Relaxed structures from a DFT study of Al substituting for Ir at the Σ3 (112)[1-10] symmetric tilt grain boundary in CsCl-type IrAl

They can include metastable forms and reference structures, such as a clean host or a free molecule. Learned potentials proposed many of the starting structures, and made any amorphous part.

A slab (81 Al and 79 Ir atoms), relaxed in r2SCAN with the first 24 atoms held:
160
Lattice="8.4672 5.1851 0 -8.4672 5.1851 0 0 0 36.31" pbc="T T F"
Al -0.002 0.932 17.431
Ir -4.236 3.514 17.407
Ir -0.002 3.514 17.407
Ir 4.231 3.514 17.407
Al -4.236 6.117 17.431
Al -0.002 6.117 17.431
Al 4.231 6.117 17.431
Ir -0.002 8.699 17.407
Ir -2.119 1.817 18.763
Ir 2.114 1.817 18.763
Al -6.353 4.407 18.77
Al -2.119 4.407 18.77
Al 2.114 4.407 18.77
Al 6.348 4.407 18.77
Ir -2.119 7.002 18.763
Ir 2.114 7.002 18.763
Al -0.002 0.924 20.101
Ir -4.236 3.503 20.126
Ir -0.002 3.503 20.126
Ir 4.231 3.503 20.126
Al -4.236 6.109 20.101
Al -0.002 6.109 20.101
Al 4.231 6.109 20.101
Ir -0.002 8.688 20.126
Al 4.229 2.941 5.441
Al 6.309 5.949 6.46
Al -6.39 5.963 6.487
Al -2.088 5.963 6.486
Al 2.143 5.952 6.461
Ir -2.118 3.371 6.643
Ir 2.14 3.364 6.58
Ir -2.15 8.548 6.577
Ir 2.109 8.557 6.641
Al -4.238 4.289 7.478
Al -0.01 4.313 7.486
Al -0.001 9.496 7.484
Al 4.23 4.347 7.632
Ir 0.001 1.671 7.684
Ir -4.242 6.814 7.715
Ir -0.014 6.858 7.686
Ir 4.229 6.855 7.694
Al -2.121 2.576 8.918
Al 2.108 2.568 8.907
Ir 2.098 5.161 8.949
Al -2.12 7.754 8.905
Al 2.11 7.76 8.917
Ir -6.346 5.172 8.961
Ir -2.135 5.173 8.962
Ir 6.36 5.161 8.95
Al 0 0.876 10.07
Al -4.239 6.044 10.117
Al -0.011 6.061 10.07
Al 4.229 6.061 10.079
Ir -4.24 3.475 10.156
Ir -0.01 3.477 10.152
Ir 4.227 3.46 10.151
Ir -0.002 8.661 10.152
Al -6.356 4.33 11.349
Al -2.121 4.331 11.349
Al 2.111 4.332 11.344
Al 6.346 4.333 11.344
Ir -2.12 1.736 11.368
Ir 2.109 1.74 11.37
Ir -2.121 6.925 11.37
Ir 2.11 6.92 11.367
Ir -0.006 0.03 12.583
Al -4.237 2.618 12.552
Al -0.007 2.621 12.552
Al 4.229 2.617 12.56
Ir -4.239 5.212 12.596
Ir -0.005 5.215 12.583
Ir 4.229 5.212 12.582
Al -0.002 7.805 12.551
Ir -2.121 3.487 13.8
Ir 2.112 3.487 13.796
Al -6.356 6.076 13.802
Al -2.119 6.076 13.803
Al 2.113 6.076 13.8
Al 6.346 6.077 13.8
Ir -2.121 8.672 13.796
Ir 2.113 8.671 13.799
Ir -0.004 1.769 14.997
Al -4.237 4.361 15.022
Al -0.004 4.362 15.017
Al 4.23 4.362 15.018
Ir -4.237 6.955 15.001
Ir -0.003 6.954 14.998
Ir 4.23 6.953 14.998
Al -0.003 9.547 15.017
Ir -6.354 5.231 16.248
Ir 2.114 5.23 16.247
Ir 6.348 5.23 16.247
Al -2.12 2.632 16.272
Al 2.114 2.633 16.271
Ir -2.119 5.232 16.25
Al -2.119 7.818 16.271
Al 2.114 7.817 16.272
Al -2.119 2.622 21.268
Al 2.115 2.622 21.27
Ir -6.352 5.222 21.281
Ir -2.121 5.222 21.278
Ir 2.114 5.223 21.28
Ir 6.348 5.223 21.28
Al -2.12 7.807 21.269
Al 2.114 7.808 21.269
Ir -0.001 1.748 22.533
Al -4.237 4.348 22.524
Al -0.002 4.343 22.512
Al 4.23 4.346 22.514
Ir -4.237 6.936 22.536
Ir -0.006 6.932 22.533
Ir 4.23 6.936 22.529
Al -0.004 9.528 22.512
Ir -2.119 3.474 23.724
Ir 2.116 3.478 23.729
Al -6.348 6.058 23.748
Al -2.126 6.059 23.747
Al 2.113 6.061 23.748
Al 6.347 6.061 23.748
Ir -2.125 8.662 23.73
Ir 2.11 8.658 23.725
Ir -0.007 5.176 24.94
Ir 4.23 5.178 24.949
Ir -0.001 10.361 24.941
Al 0.005 2.585 24.965
Al 4.229 2.592 24.983
Ir -4.238 5.183 24.956
Al -0.011 7.77 24.965
Al 4.23 7.778 24.959
Ir -2.12 1.724 26.164
Ir 2.127 1.722 26.157
Al -6.349 4.316 26.227
Al -2.125 4.316 26.227
Al 2.124 4.315 26.237
Al 6.337 4.314 26.237
Ir -2.136 6.908 26.158
Ir 2.113 6.91 26.163
Ir -4.237 3.433 27.33
Ir 0.002 3.424 27.338
Ir -0.01 8.608 27.338
Al -0.01 0.828 27.37
Ir 4.23 3.382 27.424
Al 0.003 6.013 27.369
Al 4.229 6.034 27.395
Al -4.236 6.049 27.567
Ir -6.339 5.113 28.611
Ir -2.132 5.114 28.611
Ir 2.106 5.068 28.648
Ir 6.355 5.065 28.646
Al 2.136 2.501 28.737
Al -2.144 7.684 28.738
Al -2.101 2.548 28.8
Al 2.097 7.735 28.801
Ir 0.021 1.615 29.637
Ir -0.024 6.8 29.637
Al -4.235 4.303 29.723
Al 4.231 4.465 29.73
Ir 4.232 6.923 29.664
Al -0.015 4.203 29.814
Al 0.01 9.388 29.812

A slab (81 Al and 79 Ir atoms), relaxed in r2SCAN with the first 24 atoms held:
160
Lattice="8.4672 5.1851 0 -8.4672 5.1851 0 0 0 36.31" pbc="T T F"
Al -0.002 0.932 17.431
Ir -4.236 3.514 17.407
Ir -0.002 3.514 17.407
Ir 4.231 3.514 17.407
Al -4.236 6.117 17.431
Al -0.002 6.117 17.431
Al 4.231 6.117 17.431
Ir -0.002 8.699 17.407
Ir -2.119 1.817 18.763
Ir 2.114 1.817 18.763
Al -6.353 4.407 18.77
Al -2.119 4.407 18.77
Al 2.114 4.407 18.77
Al 6.348 4.407 18.77
Ir -2.119 7.002 18.763
Ir 2.114 7.002 18.763
Al -0.002 0.924 20.101
Ir -4.236 3.503 20.126
Ir -0.002 3.503 20.126
Ir 4.231 3.503 20.126
Al -4.236 6.109 20.101
Al -0.002 6.109 20.101
Al 4.231 6.109 20.101
Ir -0.002 8.688 20.126
Al -4.24 2.841 5.532
Al -6.303 6.002 6.502
Al -2.178 5.996 6.498
Al 2.001 5.984 6.481
Al 6.452 5.984 6.485
Ir -2.147 3.348 6.57
Ir 2.134 8.534 6.572
Ir 2.144 3.444 6.666
Ir -2.154 8.626 6.666
Al -4.24 4.316 7.648
Al 0.005 4.291 7.554
Al 4.228 4.31 7.626
Al -0.018 9.477 7.56
Ir 0.013 1.681 7.699
Ir -4.237 6.855 7.714
Ir -0.027 6.863 7.697
Al -2.208 2.546 8.868
Al 2.111 2.582 8.933
Ir -6.374 5.157 8.947
Ir -2.103 5.155 8.947
Al 2.197 7.733 8.868
Al -2.122 7.768 8.934
Ir 2.118 5.197 8.965
Ir 6.335 5.195 8.968
Al 4.229 6.104 9.981
Al -0.01 0.869 10.084
Al -4.238 6.067 10.092
Al 0 6.054 10.083
Ir -4.239 3.469 10.16
Ir -0.03 3.454 10.159
Ir 4.227 3.497 10.165
Ir 0.019 8.64 10.157
Al -6.348 4.331 11.349
Al -2.128 4.33 11.348
Al 2.102 4.332 11.345
Al 6.356 4.332 11.346
Ir -2.134 1.731 11.37
Ir 2.111 1.737 11.37
Ir -2.12 6.921 11.369
Ir 2.125 6.919 11.369
Ir -0.002 0.024 12.584
Al -4.237 2.614 12.56
Al -0.012 2.612 12.552
Al 4.23 2.623 12.56
Ir -4.237 5.223 12.599
Ir -0.007 5.209 12.582
Ir 4.229 5.208 12.586
Al 0.005 7.797 12.552
Ir -2.121 3.484 13.797
Ir 2.106 3.483 13.799
Al -6.353 6.077 13.804
Al -2.121 6.077 13.804
Al 2.118 6.073 13.794
Al 6.342 6.072 13.794
Ir -2.115 8.667 13.797
Ir 2.114 8.67 13.798
Ir -0.006 1.766 14.998
Al -4.237 4.363 15.02
Al -0.003 4.36 15.017
Al 4.23 4.364 15.012
Ir -0.001 6.95 14.997
Ir -4.237 6.959 15.006
Ir 4.23 6.954 15.001
Al -0.004 9.544 15.017
Ir -6.354 5.229 16.249
Ir -2.119 5.229 16.247
Ir 2.114 5.23 16.248
Ir 6.347 5.23 16.247
Al -2.12 2.631 16.27
Al 2.113 2.633 16.27
Al -2.118 7.818 16.271
Al 2.114 7.816 16.27
Al -2.12 2.627 21.268
Al 2.115 2.627 21.269
Ir -6.353 5.228 21.278
Ir -2.119 5.228 21.278
Ir 2.114 5.228 21.278
Ir 6.348 5.228 21.278
Al -2.12 7.812 21.268
Al 2.114 7.812 21.268
Ir -0.004 1.754 22.534
Al -4.237 4.35 22.512
Al -0.004 4.35 22.512
Al 4.23 4.35 22.512
Ir -4.237 6.939 22.534
Ir -0.003 6.939 22.534
Ir 4.23 6.939 22.534
Al -0.004 9.535 22.512
Ir -2.121 3.487 23.723
Ir 2.112 3.488 23.722
Al -6.354 6.07 23.748
Al -2.12 6.07 23.748
Al 2.114 6.07 23.748
Al 6.347 6.07 23.748
Ir -2.121 8.672 23.723
Ir 2.112 8.673 23.722
Ir -0.004 0.002 24.944
Ir -4.238 5.187 24.944
Ir -0.004 5.187 24.944
Ir 4.229 5.187 24.944
Al -4.237 2.6 24.966
Al -0.003 2.6 24.966
Al 4.23 2.6 24.966
Al -0.003 7.785 24.966
Ir -2.121 1.742 26.157
Ir 2.113 1.742 26.157
Al -6.354 4.329 26.24
Al -2.12 4.329 26.24
Al 2.113 4.329 26.24
Al 6.347 4.329 26.24
Ir -2.121 6.927 26.157
Ir 2.113 6.927 26.157
Al -0.003 0.839 27.388
Ir -4.237 3.436 27.35
Ir -0.004 3.436 27.35
Ir 4.23 3.436 27.35
Al -4.236 6.024 27.388
Al -0.003 6.024 27.388
Al 4.231 6.024 27.388
Ir -0.004 8.621 27.35
Ir -6.35 5.107 28.638
Ir -2.117 5.107 28.638
Ir 2.117 5.107 28.638
Ir 6.351 5.108 28.639
Al -2.119 2.564 28.804
Al 2.115 2.564 28.803
Al -2.119 7.749 28.804
Al 2.114 7.749 28.804
Ir -0.001 1.634 29.659
Ir -4.234 6.819 29.659
Ir -0.001 6.819 29.659
Ir 4.233 6.819 29.659
Al -4.233 4.23 29.812
Al 0.001 4.23 29.812
Al 4.234 4.23 29.812
Al 0.001 9.415 29.812

A slab (80 Al and 80 Ir atoms), relaxed in r2SCAN with the first 24 atoms held:
160
Lattice="8.4672 5.1851 0 -8.4672 5.1851 0 0 0 36.31" pbc="T T F"
Al -0.002 0.932 17.431
Ir -4.236 3.514 17.407
Ir -0.002 3.514 17.407
Ir 4.231 3.514 17.407
Al -4.236 6.117 17.431
Al -0.002 6.117 17.431
Al 4.231 6.117 17.431
Ir -0.002 8.699 17.407
Ir -2.119 1.817 18.763
Ir 2.114 1.817 18.763
Al -6.353 4.407 18.77
Al -2.119 4.407 18.77
Al 2.114 4.407 18.77
Al 6.348 4.407 18.77
Ir -2.119 7.002 18.763
Ir 2.114 7.002 18.763
Al -0.002 0.924 20.101
Ir -4.236 3.503 20.126
Ir -0.002 3.503 20.126
Ir 4.231 3.503 20.126
Al -4.236 6.109 20.101
Al -0.002 6.109 20.101
Al 4.231 6.109 20.101
Ir -0.002 8.688 20.126
Ir -4.231 7.24 5.377
Al -6.306 5.935 6.382
Al -2.167 5.934 6.38
Al 2.125 5.979 6.498
Al 6.335 5.978 6.496
Ir 2.223 3.33 6.613
Ir -2.148 3.387 6.639
Ir -2.233 8.517 6.612
Ir 2.138 8.573 6.641
Al 0.008 4.291 7.425
Al -0.019 9.476 7.424
Ir 0.016 1.659 7.648
Al -4.239 4.307 7.558
Al 4.228 4.379 7.567
Ir -0.024 6.845 7.648
Ir 4.23 6.85 7.697
Ir -4.237 6.937 7.853
Al -2.106 2.583 8.907
Al 2.078 2.582 8.936
Ir 2.088 5.165 8.946
Ir 6.369 5.165 8.947
Al -2.086 7.769 8.935
Al 2.096 7.767 8.909
Ir -6.348 5.188 8.951
Ir -2.132 5.188 8.951
Al 0.001 0.883 10.057
Ir -0.012 3.48 10.144
Al 4.229 6.047 10.075
Al -0.011 6.067 10.057
Ir 0.001 8.666 10.145
Ir -4.239 3.463 10.151
Ir 4.228 3.457 10.178
Al -4.239 6.024 10.161
Al -6.353 4.333 11.34
Al -2.123 4.333 11.34
Al 2.111 4.336 11.346
Al 6.347 4.336 11.346
Ir -2.119 1.737 11.36
Ir 2.101 1.74 11.383
Ir -2.112 6.925 11.382
Ir 2.109 6.922 11.36
Ir -0.005 0.029 12.581
Al -4.238 2.614 12.552
Al -0.011 2.623 12.551
Al 4.229 2.618 12.568
Ir -4.239 5.209 12.6
Ir -0.005 5.215 12.58
Ir 4.229 5.213 12.577
Al 0.002 7.808 12.551
Ir -2.121 3.487 13.795
Ir 2.11 3.487 13.798
Al -6.358 6.075 13.807
Al -2.117 6.075 13.807
Al 2.112 6.077 13.797
Al 6.347 6.077 13.797
Ir -2.119 8.672 13.798
Ir 2.113 8.671 13.795
Ir -0.005 1.77 14.997
Al -4.237 4.358 15.026
Al -0.005 4.362 15.016
Al 4.23 4.362 15.017
Ir -4.237 6.954 15.002
Ir -0.002 6.955 14.997
Ir 4.23 6.951 14.994
Al -0.003 9.548 15.016
Ir -6.354 5.231 16.248
Ir -2.119 5.231 16.25
Ir 2.114 5.231 16.246
Ir 6.348 5.231 16.247
Al -2.12 2.632 16.271
Al 2.113 2.633 16.272
Al -2.119 7.818 16.272
Al 2.115 7.817 16.271
Al -2.119 2.625 21.268
Al 2.115 2.625 21.27
Ir -6.352 5.225 21.281
Ir -2.121 5.226 21.278
Ir 2.114 5.226 21.28
Ir 6.347 5.225 21.28
Al -2.12 7.81 21.27
Al 2.114 7.81 21.268
Ir -0.001 1.751 22.532
Al -0.003 4.347 22.511
Al -4.237 4.352 22.523
Al 4.23 4.35 22.513
Ir -4.237 6.941 22.535
Ir -0.006 6.936 22.532
Ir 4.23 6.94 22.529
Al -0.004 9.532 22.511
Ir -2.119 3.48 23.723
Ir 2.116 3.484 23.728
Al -6.348 6.064 23.747
Al -2.126 6.065 23.747
Al 2.113 6.067 23.747
Al 6.347 6.067 23.747
Ir -2.125 8.668 23.729
Ir 2.11 8.664 23.724
Ir -0.008 5.184 24.939
Ir 4.229 5.186 24.948
Ir 8.465 5.183 24.94
Al -4.237 2.6 24.957
Al 0.005 2.592 24.964
Al 4.229 2.6 24.982
Ir -4.238 5.191 24.954
Al -0.011 7.777 24.964
Ir -2.12 1.733 26.163
Ir 2.127 1.732 26.156
Al -6.349 4.324 26.226
Al -2.125 4.324 26.226
Al 2.124 4.323 26.237
Al 6.336 4.323 26.237
Ir -2.137 6.917 26.157
Ir 2.113 6.918 26.162
Ir -4.238 3.442 27.328
Ir 0.001 3.433 27.337
Ir -0.01 8.618 27.337
Al -0.01 0.837 27.369
Ir 4.229 3.392 27.424
Al 0.002 6.023 27.367
Al 4.229 6.043 27.395
Al -4.236 6.057 27.563
Ir -6.339 5.124 28.61
Ir -2.132 5.124 28.611
Ir 2.105 5.078 28.649
Ir 6.355 5.075 28.647
Al 2.135 2.511 28.737
Al -2.144 7.694 28.737
Al -2.101 2.558 28.797
Al 2.097 7.745 28.799
Ir 0.02 1.623 29.636
Ir -0.024 6.808 29.636
Al -4.235 4.313 29.721
Al 4.23 4.474 29.73
Ir 4.232 6.933 29.662
Al -0.016 4.211 29.814
Al 0.01 9.396 29.812
